Relaxed surfaces of SrSbCuS3 (Pmn21)

Miller indices refer to the conventional cell with roughly a = 7.9 Å, b = 8.2 Å, c = 8.7 Å. A slab's termination, or an adsorbate's site, needn't be the most stable one. Unless it was free, the lattice is the bulk crystal's, which may come from another functional.

A (110) slab with CO added as an adsorbate (1 C, 8 Cu, 1 O, 24 S, 8 Sb and 8 Sr atoms), relaxed in r2SCAN+rVV10 with the first 24 atoms held:
50
Lattice="8.5256 0 0 0 11.3642 0 0 0 26.4702" pbc="T T F"
S 6.925 7 6.266
S 5.628 3.772 7.144
S 3.687 9.464 7.11
Sb 4.888 6.12 7.217
Sb 5.183 11.314 7.302
Cu 7.463 8.39 7.899
Cu 3.783 3.024 8.147
Sr 8.187 5.19 8.2
Sr 1.287 10.819 8.176
S 1.02 7.846 8.703
S 8.396 2.04 8.872
S 6.758 10.214 8.888
S 2.429 4.524 9.046
S 3.845 0.986 9.107
S 5.589 6.336 9.644
Sr 4.236 8.98 10.045
Sr 5.854 3.199 10.241
Cu 7.792 0.272 10.387
Sb 1.439 2.872 10.557
Cu 3.635 5.599 10.693
Sb 0.373 8.178 11.014
S 1.192 10.506 11.145
S 8.326 4.495 11.479
S 2.552 7.308 11.806
S 6.823 1.269 12.16
S 4.078 4.088 12.511
S 5.479 9.432 12.823
Sb 4.651 0.389 12.956
Cu 7.913 2.968 13.272
Sb 5.694 5.756 13.363
Cu 3.544 8.312 13.568
Sr 1.478 5.391 13.797
Sr 8.488 10.94 13.909
S 1.35 2.214 14.296
S 8.168 7.596 14.812
S 6.786 4.158 14.889
S 4.135 6.543 15.074
S 2.529 9.759 15.054
S 5.334 0.737 15.257
Sr 3.984 3.41 15.687
Sr 5.561 9.116 15.832
Cu 3.242 0.211 16.055
Cu 7.811 5.698 16.289
Sb 0.972 8.642 16.632
Sb 0.656 2.453 16.71
S 1.379 4.81 16.762
S 7.991 10.473 16.849
C 6.758 6.505 17.516
S 2.711 1.63 17.664
O 6.078 7.286 18.019

A (110) slab with CO added as an adsorbate (1 C, 8 Cu, 1 O, 24 S, 8 Sb and 8 Sr atoms), relaxed in r2SCAN+rVV10 with the first 24 atoms held:
50
Lattice="8.5256 0 0 0 11.3642 0 0 0 26.4702" pbc="T T F"
S 6.925 7 6.266
S 5.628 3.772 7.144
S 3.687 9.464 7.11
Sb 4.888 6.12 7.217
Sb 5.183 11.314 7.302
Cu 7.463 8.39 7.899
Cu 3.783 3.024 8.147
Sr 8.187 5.19 8.2
Sr 1.287 10.819 8.176
S 1.02 7.846 8.703
S 8.396 2.04 8.872
S 6.758 10.214 8.888
S 2.429 4.524 9.046
S 3.845 0.986 9.107
S 5.589 6.336 9.644
Sr 4.236 8.98 10.045
Sr 5.854 3.199 10.241
Cu 7.792 0.272 10.387
Sb 1.439 2.872 10.557
Cu 3.635 5.599 10.693
Sb 0.373 8.178 11.014
S 1.192 10.506 11.145
S 8.326 4.495 11.479
S 2.552 7.308 11.806
S 6.785 1.253 12.164
S 4.069 4.049 12.479
S 5.516 9.375 12.793
Sb 4.645 0.311 12.992
Cu 7.886 2.964 13.267
Sb 5.696 5.682 13.395
Cu 3.549 8.306 13.59
Sr 1.616 5.334 13.709
Sr 8.468 10.947 13.915
S 1.331 2.2 14.273
S 8.231 7.547 14.802
S 6.693 4.046 14.922
S 2.539 9.851 14.989
S 4.128 6.513 15.083
S 5.389 0.62 15.287
Sr 3.934 3.254 15.681
Cu 8.079 5.527 15.804
Sr 5.701 8.97 15.757
Sb 1.092 8.606 16.566
Cu 3.599 11.163 16.617
Sb 0.635 2.404 16.685
S 1.392 4.738 16.788
S 8.048 10.375 16.88
S 2.676 1.571 17.689
C 4.15 10.303 18.15
O 4.258 10.06 19.259

A (110) slab (8 Cu, 24 S, 8 Sb and 8 Sr atoms), relaxed in r2SCAN+rVV10 with the first 24 atoms held:
48
Lattice="8.5256 0 0 0 11.3642 0 0 0 26.4702" pbc="T T F"
S 6.925 7 6.266
S 5.628 3.772 7.144
S 3.687 9.464 7.11
Sb 4.888 6.12 7.217
Sb 5.183 11.314 7.302
Cu 7.463 8.39 7.899
Cu 3.783 3.024 8.147
Sr 8.187 5.19 8.2
Sr 1.287 10.819 8.176
S 1.02 7.846 8.703
S 8.396 2.04 8.872
S 6.758 10.214 8.888
S 2.429 4.524 9.046
S 3.845 0.986 9.107
S 5.589 6.336 9.644
Sr 4.236 8.98 10.045
Sr 5.854 3.199 10.241
Cu 7.792 0.272 10.387
Sb 1.439 2.872 10.557
Cu 3.635 5.599 10.693
Sb 0.373 8.178 11.014
S 1.192 10.506 11.145
S 8.326 4.495 11.479
S 2.552 7.308 11.806
S 6.815 1.258 12.163
S 4.063 4.068 12.492
S 5.456 9.422 12.821
Sb 4.635 0.384 12.953
Cu 7.9 2.967 13.278
Sb 5.695 5.698 13.407
Cu 3.529 8.295 13.582
Sr 1.587 5.366 13.731
Sr 8.497 10.949 13.925
S 1.328 2.229 14.327
S 6.692 4.05 14.92
S 8.102 7.582 14.856
S 4.132 6.526 15.099
S 2.494 9.718 15.076
S 5.283 0.715 15.264
Sr 3.928 3.374 15.768
Cu 8.046 5.543 15.824
Sr 5.548 9.111 15.795
Cu 3.2 0.173 16.076
Sb 0.917 8.614 16.66
Sb 0.625 2.449 16.754
S 1.367 4.796 16.826
S 7.95 10.465 16.86
S 2.663 1.568 17.704

A (110) slab (8 Cu, 24 S, 8 Sb and 8 Sr atoms), relaxed in HSE06+D4 with the first 24 atoms held:
48
Lattice="8.5256 0 0 0 11.3642 0 0 0 26.4702" pbc="T T F"
S 6.925 7 6.266
S 5.628 3.772 7.144
S 3.687 9.464 7.11
Sb 4.888 6.12 7.217
Sb 5.183 11.314 7.302
Cu 7.463 8.39 7.899
Cu 3.783 3.024 8.147
Sr 8.187 5.19 8.2
Sr 1.287 10.819 8.176
S 1.02 7.846 8.703
S 8.396 2.04 8.872
S 6.758 10.214 8.888
S 2.429 4.524 9.046
S 3.845 0.986 9.107
S 5.589 6.336 9.644
Sr 4.236 8.98 10.045
Sr 5.854 3.199 10.241
Cu 7.792 0.272 10.387
Sb 1.439 2.872 10.557
Cu 3.635 5.599 10.693
Sb 0.373 8.178 11.014
S 1.192 10.506 11.145
S 8.326 4.495 11.479
S 2.552 7.308 11.806
S 6.796 1.275 12.161
S 4.084 4.052 12.504
S 5.476 9.46 12.772
Sb 4.64 0.399 12.925
Cu 7.889 2.981 13.296
Sb 5.708 5.687 13.385
Cu 3.531 8.333 13.555
Sr 1.616 5.358 13.706
Sr 8.522 10.987 13.884
S 1.359 2.241 14.31
S 8.138 7.625 14.744
S 6.68 4.079 14.929
S 2.496 9.757 15.042
S 4.165 6.542 15.06
S 5.287 0.728 15.219
Sr 3.942 3.387 15.75
Sr 5.579 9.131 15.712
Cu 8.045 5.611 15.799
Cu 3.188 0.218 16.08
Sb 0.926 8.627 16.566
Sb 0.638 2.502 16.697
S 1.402 4.828 16.752
S 7.959 10.468 16.78
S 2.648 1.641 17.695

A (110) slab with CO added as an adsorbate (1 C, 8 Cu, 1 O, 24 S, 8 Sb and 8 Sr atoms), relaxed in HSE06+D4 with the first 24 atoms held:
50
Lattice="8.5256 0 0 0 11.3642 0 0 0 26.4702" pbc="T T F"
S 6.925 7 6.266
S 5.628 3.772 7.144
S 3.687 9.464 7.11
Sb 4.888 6.12 7.217
Sb 5.183 11.314 7.302
Cu 7.463 8.39 7.899
Cu 3.783 3.024 8.147
Sr 8.187 5.19 8.2
Sr 1.287 10.819 8.176
S 1.02 7.846 8.703
S 8.396 2.04 8.872
S 6.758 10.214 8.888
S 2.429 4.524 9.046
S 3.845 0.986 9.107
S 5.589 6.336 9.644
Sr 4.236 8.98 10.045
Sr 5.854 3.199 10.241
Cu 7.792 0.272 10.387
Sb 1.439 2.872 10.557
Cu 3.635 5.599 10.693
Sb 0.373 8.178 11.014
S 1.192 10.506 11.145
S 8.326 4.495 11.479
S 2.552 7.308 11.806
S 6.802 1.283 12.157
S 4.101 4.08 12.526
S 5.496 9.465 12.768
Sb 4.654 0.399 12.926
Cu 7.903 2.979 13.289
Sb 5.719 5.741 13.358
Cu 3.545 8.344 13.542
Sr 1.505 5.393 13.765
Sr 8.518 10.98 13.876
S 1.381 2.229 14.278
S 8.181 7.619 14.714
S 6.768 4.17 14.903
S 2.521 9.784 15.026
S 4.178 6.558 15.051
S 5.325 0.74 15.213
Sr 3.992 3.418 15.665
Sr 5.586 9.142 15.72
Cu 3.219 0.238 16.073
Cu 7.833 5.742 16.247
Sb 0.964 8.635 16.538
Sb 0.671 2.507 16.657
S 1.417 4.84 16.696
S 7.985 10.459 16.778
C 6.795 6.469 17.584
S 2.697 1.698 17.66
O 6.109 7.1 18.23
